Relaxed structures: P212121 BaSiO3(001) on F-43m AlP(100)

5 cells of BaSiO3(001) on 8 of AlP(100), with [010] along [001]; the film is strained by −2.0% and −4.3% in the plane and +3.0% along its normal. The learned potential PET-MAD placed the film on the substrate, for up to three pairs of terminations. DFT then relaxed up to 6 Å on each side of the interface, with the rest of the substrate held and the rest of the film rigid, and the same atoms of each slab alone.

The interface (56 Al, 30 Ba, 90 O, 56 P and 30 Si atoms), relaxed in r2SCAN+rVV10:
262
Lattice="3.8633 3.8633 0 -15.4534 15.4534 0 0 0 50.4" pbc="T T F"
P -1.929 3.616 7.148
P 1.932 4.116 7.149
P -5.792 7.479 7.148
P -1.931 7.98 7.149
P -9.656 11.343 7.148
P -5.794 11.843 7.149
P -13.519 15.206 7.148
P -9.658 15.706 7.149
Al 1.935 1.935 7.176
Al -1.928 5.798 7.176
Al -5.791 9.661 7.176
Al -9.655 13.525 7.176
Al 0.001 0 8.556
Al -3.862 3.863 8.556
Al 0 3.86 8.559
Al -7.725 7.727 8.556
Al -3.864 7.724 8.559
Al -11.589 11.59 8.556
Al -7.727 11.587 8.559
Al -11.59 15.45 8.559
P 0.017 1.929 9.949
P -3.846 5.792 9.949
P -0.017 5.794 9.947
P -7.709 9.656 9.949
P -3.88 9.657 9.947
P -11.572 13.519 9.949
P -7.743 13.521 9.947
P -11.607 17.384 9.947
Al 1.934 1.932 11.324
Al -1.929 5.795 11.324
Al 1.932 5.794 11.299
Al -5.792 9.659 11.324
Al -1.932 9.657 11.299
Al -9.655 13.522 11.324
Al -5.795 13.521 11.299
Al -9.658 17.384 11.299
P -1.932 3.863 12.676
P 1.932 3.863 12.676
P -5.795 7.727 12.676
P -1.932 7.727 12.676
P -9.658 11.59 12.676
P -5.795 11.59 12.676
P -13.522 15.453 12.676
P -9.658 15.453 12.676
Al 0 0 14.042
Al -3.863 3.863 14.042
Al 0 3.863 14.042
Al -7.727 7.727 14.042
Al -3.863 7.727 14.042
Al -11.59 11.59 14.042
Al -7.727 11.59 14.042
Al -11.59 15.453 14.042
P 0 1.932 15.408
P -3.863 5.795 15.408
P 0 5.795 15.408
P -7.727 9.658 15.408
P -3.863 9.658 15.408
P -11.59 13.522 15.408
P -7.727 13.522 15.408
P -11.59 17.385 15.408
Al -1.932 1.932 16.774
Al 1.932 1.932 16.774
Al -5.795 5.795 16.774
Al -1.932 5.795 16.774
Al -9.658 9.658 16.774
Al -5.795 9.658 16.774
Al -13.522 13.522 16.774
Al -9.658 13.522 16.774
P -1.932 3.863 18.14
P 1.932 3.863 18.14
P -5.795 7.727 18.14
P -1.932 7.727 18.14
P -9.658 11.59 18.14
P -5.795 11.59 18.14
P -13.522 15.453 18.14
P -9.658 15.453 18.14
Al -0.006 3.815 19.534
Al -7.72 7.734 19.489
Al -3.875 7.714 19.476
Al -0.004 7.69 19.499
Al -11.575 11.631 19.499
Al -7.73 11.611 19.476
Al -11.593 15.49 19.537
Al -11.585 19.301 19.546
P -3.919 5.783 20.83
P -3.871 9.643 20.817
P -7.725 9.686 20.82
P -7.665 13.54 20.825
P -0.066 5.764 20.877
P -11.543 13.549 20.879
P 0.018 1.891 20.963
P -11.591 17.401 20.983
Al 1.873 5.746 22.24
Al -2.046 5.797 22.225
Al -9.621 9.647 22.215
Al -1.971 9.612 22.202
Al -5.796 9.704 22.16
Al -9.553 13.585 22.2
Al -13.45 13.503 22.296
Al -13.517 17.359 22.423
P -6.099 7.741 23.438
P -9.706 11.632 23.52
P -2.345 3.822 23.553
P -5.532 11.588 23.645
P -1.91 7.717 23.71
P -9.244 15.449 23.693
P 1.807 3.919 23.799
P -13.422 15.36 23.773
Al -4.075 7.921 24.343
Al -0.358 4.428 24.395
Al -7.644 11.381 24.365
Al -11.267 14.933 24.504
O -0.894 4.815 26.061
O -4.4 7.931 26.085
O -7.721 10.892 26.081
O -11.047 14.183 26.146
Ba -0.999 1.71 26.311
Ba -4.003 4.779 26.375
Ba -7.367 7.984 26.363
Ba -10.716 11.08 26.406
O 1.408 1.427 26.608
Ba -13.815 14.209 26.706
O -5.951 12.662 27.238
O -2.601 9.595 27.27
Si -3.519 8.305 27.385
Si -6.807 11.332 27.352
Si -10.056 14.42 27.426
O -9.117 15.699 27.421
O 3.19 3.366 27.532
Si -0.321 5.126 27.54
O 0.599 6.428 27.541
O -9.072 13.088 27.604
O -2.566 7.004 27.693
O -5.773 10.087 27.67
Si -13.1 17.471 27.712
O 0.439 3.752 27.984
O -11.94 16.299 27.973
O -7.675 11.313 28.749
O -1.396 5.152 28.791
O -4.423 8.31 28.77
O -10.825 14.278 28.879
Si -8.926 12.348 29.123
Si -2.604 6.217 29.172
Si -5.706 9.3 29.151
O 1.685 2.021 29.253
O -3.932 5.35 29.31
O -7.003 8.389 29.327
O -10.195 11.412 29.344
Si -11.927 15.428 29.377
Si 0.484 3.134 29.53
O -13.261 14.589 29.596
O -0.806 2.329 29.957
Ba -5.563 12.905 30.122
Ba -2.411 9.845 30.153
Ba -8.663 15.976 30.217
Ba 0.639 6.792 30.26
Ba -11.752 19.13 30.295
O -2.177 7.107 30.431
O -5.269 10.198 30.401
O -8.422 13.24 30.352
O 1.003 4.189 30.609
O -11.321 16.259 30.594
O 0.551 0.655 32.623
O -2.54 3.745 32.623
O -5.631 6.836 32.623
O -8.721 9.927 32.623
O -11.812 13.018 32.623
Ba 0.146 3.429 32.943
Ba -2.944 6.52 32.943
Ba -6.035 9.611 32.943
Ba -9.126 12.701 32.943
Ba -12.216 15.792 32.943
O 2.604 2.734 33.627
O -0.487 5.825 33.627
O -3.577 8.916 33.627
O -6.668 12.006 33.627
O -9.759 15.097 33.627
Si 3.502 4.033 33.843
Si 0.411 7.124 33.843
Si -2.679 10.214 33.843
Si -5.77 13.305 33.843
Si -8.861 16.396 33.843
O 2.439 5.249 34.218
O -0.651 8.339 34.218
O -3.742 11.43 34.218
O -6.833 14.521 34.218
O -9.924 17.611 34.218
O -2.684 3.215 35.322
O -5.774 6.306 35.322
O -8.865 9.396 35.322
O -11.956 12.487 35.322
O -15.046 15.578 35.322
Si -1.468 2.15 35.697
Si -4.558 5.24 35.697
Si -7.649 8.331 35.697
Si -10.74 11.422 35.697
Si -13.83 14.512 35.697
O -0.151 3.023 35.915
O -3.242 6.113 35.915
O -6.333 9.204 35.915
O -9.423 12.295 35.915
O -12.514 15.385 35.915
Ba 2.234 2.406 36.603
Ba -0.856 5.496 36.603
Ba -3.947 8.587 36.603
Ba -7.038 11.678 36.603
Ba -10.128 14.768 36.603
O 1.888 5.118 36.92
O -1.203 8.209 36.92
O -4.293 11.299 36.92
O -7.384 14.39 36.92
O -10.475 17.48 36.92
O 1.574 1.616 39.017
O -1.517 4.706 39.017
O -4.607 7.797 39.017
O -7.698 10.888 39.017
O -10.789 13.978 39.017
Ba -1.135 1.899 39.357
Ba -4.226 4.99 39.357
Ba -7.316 8.081 39.357
Ba -10.407 11.172 39.357
Ba -13.498 14.262 39.357
O 3.362 3.378 40.128
O 0.271 6.469 40.128
O -2.82 9.559 40.128
O -5.91 12.65 40.128
O -9.001 15.741 40.128
Si -0.626 5.149 40.266
Si -3.716 8.24 40.266
Si -6.807 11.331 40.266
Si -9.898 14.421 40.266
Si -12.989 17.512 40.266
O 0.421 3.91 40.595
O -2.67 7 40.595
O -5.76 10.091 40.595
O -8.851 13.182 40.595
O -11.942 16.272 40.595
O 1.679 2.081 41.731
O -1.412 5.171 41.731
O -4.503 8.262 41.731
O -7.593 11.353 41.731
O -10.684 14.443 41.731
Si 0.485 3.187 42.115
Si -2.606 6.278 42.115
Si -5.697 9.368 42.115
Si -8.787 12.459 42.115
Si -11.878 15.55 42.115
O -0.826 2.3 42.322
O -3.916 5.391 42.322
O -7.007 8.481 42.322
O -10.098 11.572 42.322
O -13.188 14.663 42.322
Ba 0.625 6.754 42.962
Ba -2.466 9.844 42.962
Ba -5.557 12.935 42.962
Ba -8.647 16.026 42.962
Ba -11.738 19.116 42.962
O 1.029 4.143 43.254
O -2.061 7.234 43.254
O -5.152 10.325 43.254
O -8.243 13.415 43.254
O -11.333 16.506 43.254

The strained slab of P212121 BaSiO3(001) alone (30 Ba, 90 O and 30 Si atoms), relaxed in r2SCAN+rVV10:
150
Lattice="3.8633 3.8633 0 -15.4534 15.4534 0 0 0 30.24" pbc="T T F"
O 1.521 1.542 6.626
O -1.57 4.633 6.626
O -4.66 7.724 6.626
O -7.751 10.814 6.626
O -10.842 13.905 6.626
Ba -1.106 1.935 6.944
Ba -4.196 5.026 6.944
Ba -7.287 8.116 6.944
Ba -10.377 11.207 6.944
Ba -13.468 14.297 6.944
O 3.36 3.39 7.588
O 0.269 6.481 7.588
O -2.822 9.571 7.589
O -5.913 12.662 7.588
O -9.003 15.753 7.589
Si -0.622 5.169 7.778
Si -3.713 8.26 7.778
Si -6.804 11.35 7.778
Si -9.895 14.441 7.778
Si -12.985 17.532 7.778
O 0.476 3.967 8.159
O -2.615 7.057 8.159
O -5.705 10.148 8.159
O -8.797 13.238 8.159
O -11.887 16.329 8.159
O 1.738 2.132 9.291
O -1.353 5.223 9.291
O -4.444 8.313 9.291
O -7.535 11.404 9.291
O -10.626 14.495 9.291
Si 0.496 3.178 9.624
Si -2.595 6.268 9.624
Si -5.686 9.359 9.624
Si -8.776 12.45 9.624
Si -11.867 15.54 9.624
O -0.823 2.279 9.753
O -3.914 5.369 9.754
O -7.005 8.46 9.753
O -10.095 11.551 9.754
O -13.186 14.642 9.753
Ba 0.654 6.773 10.537
Ba -2.436 9.864 10.537
Ba -5.527 12.954 10.537
Ba -8.618 16.045 10.537
Ba -11.709 19.136 10.537
O 0.943 4.069 10.873
O -2.147 7.16 10.873
O -5.238 10.25 10.873
O -8.329 13.341 10.873
O -11.419 16.432 10.873
O 0.552 0.643 12.971
O -2.539 3.734 12.971
O -5.629 6.824 12.971
O -8.72 9.915 12.971
O -11.811 13.006 12.971
Ba 0.148 3.418 13.291
Ba -2.943 6.508 13.291
Ba -6.034 9.599 13.291
Ba -9.124 12.69 13.291
Ba -12.215 15.78 13.291
O 2.605 2.723 13.975
O -0.485 5.813 13.975
O -3.576 8.904 13.975
O -6.667 11.995 13.975
O -9.757 15.085 13.975
Si 3.503 4.021 14.192
Si 0.413 7.112 14.192
Si -2.678 10.203 14.192
Si -5.769 13.293 14.192
Si -8.859 16.384 14.192
O 2.441 5.237 14.566
O -0.65 8.328 14.566
O -3.741 11.418 14.566
O -6.832 14.509 14.566
O -9.922 17.6 14.566
O -2.682 3.203 15.67
O -5.773 6.294 15.67
O -8.864 9.384 15.67
O -11.954 12.475 15.67
O -15.045 15.566 15.67
Si -1.466 2.138 16.046
Si -4.557 5.229 16.046
Si -7.648 8.319 16.046
Si -10.738 11.41 16.046
Si -13.829 14.501 16.046
O -0.15 3.011 16.264
O -3.241 6.102 16.264
O -6.331 9.192 16.264
O -9.422 12.283 16.264
O -12.513 15.374 16.264
Ba 2.236 2.394 16.951
Ba -0.855 5.485 16.951
Ba -3.946 8.575 16.951
Ba -7.036 11.666 16.951
Ba -10.127 14.757 16.951
O 1.889 5.106 17.268
O -1.201 8.197 17.268
O -4.292 11.288 17.268
O -7.383 14.378 17.268
O -10.473 17.469 17.268
O 1.575 1.604 19.365
O -1.515 4.695 19.365
O -4.606 7.785 19.365
O -7.697 10.876 19.365
O -10.787 13.967 19.365
Ba -1.134 1.888 19.706
Ba -4.224 4.979 19.706
Ba -7.315 8.069 19.706
Ba -10.406 11.16 19.706
Ba -13.497 14.251 19.706
O 3.363 3.366 20.476
O 0.272 6.457 20.476
O -2.818 9.548 20.476
O -5.909 12.638 20.476
O -9 15.729 20.476
Si -0.624 5.138 20.615
Si -3.715 8.228 20.615
Si -6.806 11.319 20.615
Si -9.897 14.409 20.615
Si -12.987 17.5 20.615
O 0.422 3.898 20.944
O -2.668 6.989 20.944
O -5.759 10.079 20.944
O -8.85 13.17 20.944
O -11.94 16.261 20.944
O 1.68 2.069 22.079
O -1.411 5.16 22.079
O -4.502 8.25 22.079
O -7.592 11.341 22.079
O -10.683 14.432 22.079
Si 0.486 3.175 22.463
Si -2.605 6.266 22.463
Si -5.695 9.357 22.463
Si -8.786 12.447 22.463
Si -11.877 15.538 22.463
O -0.824 2.288 22.67
O -3.915 5.379 22.67
O -7.006 8.47 22.67
O -10.096 11.56 22.67
O -13.187 14.651 22.67
Ba 0.626 6.742 23.311
Ba -2.465 9.832 23.311
Ba -5.555 12.923 23.311
Ba -8.646 16.014 23.311
Ba -11.737 19.105 23.311
O 1.031 4.132 23.602
O -2.06 7.222 23.602
O -5.151 10.313 23.602
O -8.241 13.404 23.602
O -11.332 16.494 23.602

The interface (56 Al, 30 Ba, 90 O, 56 P and 30 Si atoms), relaxed in r2SCAN+rVV10:
262
Lattice="3.8633 3.8633 0 -15.4534 15.4534 0 0 0 51.84" pbc="T T F"
P -1.929 3.85 6.759
P -5.793 7.714 6.759
P -9.656 11.577 6.759
P -13.52 15.44 6.759
Al -3.37 3.862 8.45
Al -0.495 3.865 8.455
Al -7.234 7.725 8.45
Al -4.359 7.729 8.455
Al -11.097 11.588 8.45
Al -8.222 11.592 8.455
Al -14.96 15.452 8.45
Al -12.085 15.455 8.455
P 0.002 1.931 9.723
P -3.861 5.794 9.723
P -0.004 5.797 9.725
P -7.725 9.658 9.723
P -3.867 9.661 9.725
P -11.588 13.521 9.723
P -7.73 13.524 9.725
P -11.594 17.387 9.725
Al 1.932 1.963 11.106
Al -1.931 5.826 11.106
Al 1.933 5.763 11.101
Al -1.93 9.626 11.101
Al -5.795 9.689 11.106
Al -5.793 13.489 11.101
Al -9.658 13.553 11.106
Al -9.657 17.353 11.101
P -1.931 3.861 12.442
P -5.794 7.724 12.442
P -9.658 11.587 12.442
P -13.521 15.451 12.442
P 1.931 3.864 12.481
P -1.932 7.727 12.481
P -5.795 11.59 12.481
P -9.659 15.454 12.481
Al 0 0 13.823
Al -3.863 3.863 13.823
Al 0 3.863 13.823
Al -7.727 7.727 13.823
Al -3.863 7.727 13.823
Al -11.59 11.59 13.823
Al -7.727 11.59 13.823
Al -11.59 15.453 13.823
P 0 1.932 15.189
P -3.863 5.795 15.189
P 0 5.795 15.189
P -7.727 9.658 15.189
P -3.863 9.658 15.189
P -11.59 13.522 15.189
P -7.727 13.522 15.189
P -11.59 17.385 15.189
Al -1.932 1.932 16.555
Al 1.932 1.932 16.555
Al -5.795 5.795 16.555
Al -1.932 5.795 16.555
Al -9.658 9.658 16.555
Al -5.795 9.658 16.555
Al -13.522 13.522 16.555
Al -9.658 13.522 16.555
P -1.932 3.863 17.92
P 1.932 3.863 17.92
P -5.795 7.727 17.92
P -1.932 7.727 17.92
P -9.658 11.59 17.92
P -5.795 11.59 17.92
P -13.522 15.453 17.92
P -9.658 15.453 17.92
Al 0 0 19.286
Al -3.863 3.863 19.286
Al 0 3.863 19.286
Al -7.727 7.727 19.286
Al -3.863 7.727 19.286
Al -11.59 11.59 19.286
Al -7.727 11.59 19.286
Al -11.59 15.453 19.286
P 0.062 1.924 20.646
P -0.006 5.798 20.613
P -3.872 5.819 20.658
P -7.699 9.661 20.687
P -3.865 9.679 20.662
P -11.64 13.503 20.664
P -7.735 13.512 20.678
P -11.591 17.368 20.656
Al -1.915 1.92 21.912
Al -5.804 5.864 22.032
Al -1.917 5.86 21.99
Al -9.641 9.659 22.041
Al -9.715 13.46 22.011
Al -5.756 9.7 22.073
Al -13.479 17.349 22.067
Al -9.706 17.309 22.062
P -1.914 3.858 23.234
P 1.994 3.909 23.334
P -1.895 7.799 23.372
P -9.706 11.565 23.432
P -13.493 15.365 23.436
P -5.773 7.788 23.47
P -5.821 11.621 23.526
P -9.718 15.341 23.464
Al 0.004 3.422 24.465
Al -3.759 4.402 24.539
Al -7.723 8.554 24.517
Al 0.045 0.62 24.575
Al -3.784 7.185 24.609
Al -11.624 14.632 24.648
Al -7.824 12.04 24.828
Al -7.769 14.911 24.774
P -12.339 12.914 26.174
P 0.185 2.085 26.253
P -3.418 5.743 26.286
P -7.39 10.097 26.288
O -8.482 9.846 27.649
O -11.828 12.832 27.811
Ba 1.568 4.52 28.088
O -2.76 3.23 28.332
O -5.861 6.308 28.307
Ba -4.443 10.458 28.251
Ba -7.587 13.732 28.262
Ba -1.439 7.438 28.415
O -15.192 15.563 28.384
Ba -11.083 16.931 28.376
O -9.981 14.554 28.83
O -3.963 8.203 29.087
Si -7.753 10.122 29.132
O -6.896 11.455 29.147
Si -10.881 13.282 29.069
O 2.003 2.166 29.241
O -0.772 4.944 29.256
Si -4.82 6.882 29.344
O -9.903 11.979 29.354
Si -14.237 16.246 29.441
Si -1.75 3.696 29.457
O -6.834 8.829 29.496
O -12.971 15.136 29.638
O -3.705 5.734 29.754
O -0.862 2.347 29.867
O -8.835 10.023 30.354
O -11.664 13.231 30.502
Si -9.938 11.167 30.845
O -5.559 7.089 30.854
O 0.615 0.706 31.004
O -2.48 3.874 30.967
Si -6.864 8.073 31.015
Si -12.933 14.206 31.003
O -7.42 14.184 30.989
O -4.301 11.009 31.074
O -10.349 17.116 31.095
Si -3.689 4.967 31.22
Si -0.562 1.833 31.407
O -1.17 7.983 31.384
Ba -0.39 5.489 32.038
Ba -3.526 8.569 32.003
Ba -6.6 11.715 31.965
Ba -9.733 14.747 32.026
O 2.1 4.919 32.081
O -9.409 11.973 32.114
Ba -12.766 17.869 32.05
O -6.599 9.071 32.237
O -12.415 14.947 32.321
O 0.104 2.896 32.391
O -3.241 5.929 32.415
O 0.236 6.317 34.436
O -2.854 9.407 34.436
O -5.945 12.498 34.436
O -9.035 15.588 34.436
O -12.126 18.679 34.436
Ba -0.94 2.137 34.755
Ba -4.031 5.228 34.755
Ba -7.122 8.318 34.755
Ba -10.212 11.409 34.755
Ba -13.303 14.5 34.755
O -1.573 4.533 35.44
O -4.664 7.623 35.44
O -7.755 10.714 35.44
O -10.845 13.805 35.44
O -13.936 16.895 35.44
Si 2.415 2.741 35.656
Si -0.675 5.832 35.656
Si -3.766 8.922 35.656
Si -6.857 12.013 35.656
Si -9.947 15.104 35.656
O 1.352 3.956 36.03
O -1.738 7.047 36.03
O -4.829 10.138 36.03
O -7.92 13.228 36.03
O -11.01 16.319 36.03
O 0.093 5.786 37.134
O -2.998 8.877 37.134
O -6.088 11.967 37.134
O -9.179 15.058 37.134
O -12.27 18.149 37.134
Si 1.309 4.721 37.51
Si -1.782 7.812 37.51
Si -4.872 10.902 37.51
Si -7.963 13.993 37.51
Si -11.054 17.084 37.51
O -1.238 1.73 37.728
O -4.329 4.821 37.728
O -7.419 7.912 37.728
O -10.51 11.002 37.728
O -13.601 14.093 37.728
Ba -1.943 4.204 38.416
Ba -5.034 7.295 38.416
Ba -8.124 10.385 38.416
Ba -11.215 13.476 38.416
Ba -14.306 16.567 38.416
O 0.801 3.826 38.732
O -2.289 6.916 38.732
O -5.38 10.007 38.732
O -8.471 13.098 38.732
O -11.561 16.188 38.732
O -2.603 3.414 40.829
O -5.694 6.505 40.829
O -8.785 9.595 40.829
O -11.876 12.686 40.829
O -14.966 15.777 40.829
Ba 1.641 4.471 41.17
Ba -1.449 7.561 41.17
Ba -4.54 10.652 41.17
Ba -7.631 13.743 41.17
Ba -10.721 16.833 41.17
O -0.816 5.176 41.941
O -3.906 8.267 41.941
O -6.997 11.358 41.941
O -10.088 14.448 41.941
O -13.178 17.539 41.941
Si -1.713 3.857 42.079
Si -4.803 6.948 42.079
Si -7.894 10.038 42.079
Si -10.985 13.129 42.079
Si -14.075 16.22 42.079
O -0.666 2.617 42.408
O -3.756 5.708 42.408
O -6.847 8.799 42.408
O -9.938 11.889 42.408
O -13.029 14.98 42.408
O 0.592 0.788 43.543
O -2.499 3.879 43.543
O -5.59 6.97 43.543
O -8.68 10.06 43.543
O -11.771 13.151 43.543
Si -0.602 1.895 43.927
Si -3.693 4.985 43.927
Si -6.783 8.076 43.927
Si -9.874 11.167 43.927
Si -12.965 14.258 43.927
O 1.951 4.871 44.135
O -1.14 7.962 44.135
O -4.23 11.052 44.135
O -7.321 14.143 44.135
O -10.412 17.234 44.135
Ba -0.462 5.461 44.775
Ba -3.553 8.552 44.775
Ba -6.643 11.643 44.775
Ba -9.734 14.733 44.775
Ba -12.825 17.824 44.775
O -0.057 2.851 45.067
O -3.148 5.942 45.067
O -6.239 9.032 45.067
O -9.329 12.123 45.067
O -12.42 15.214 45.067
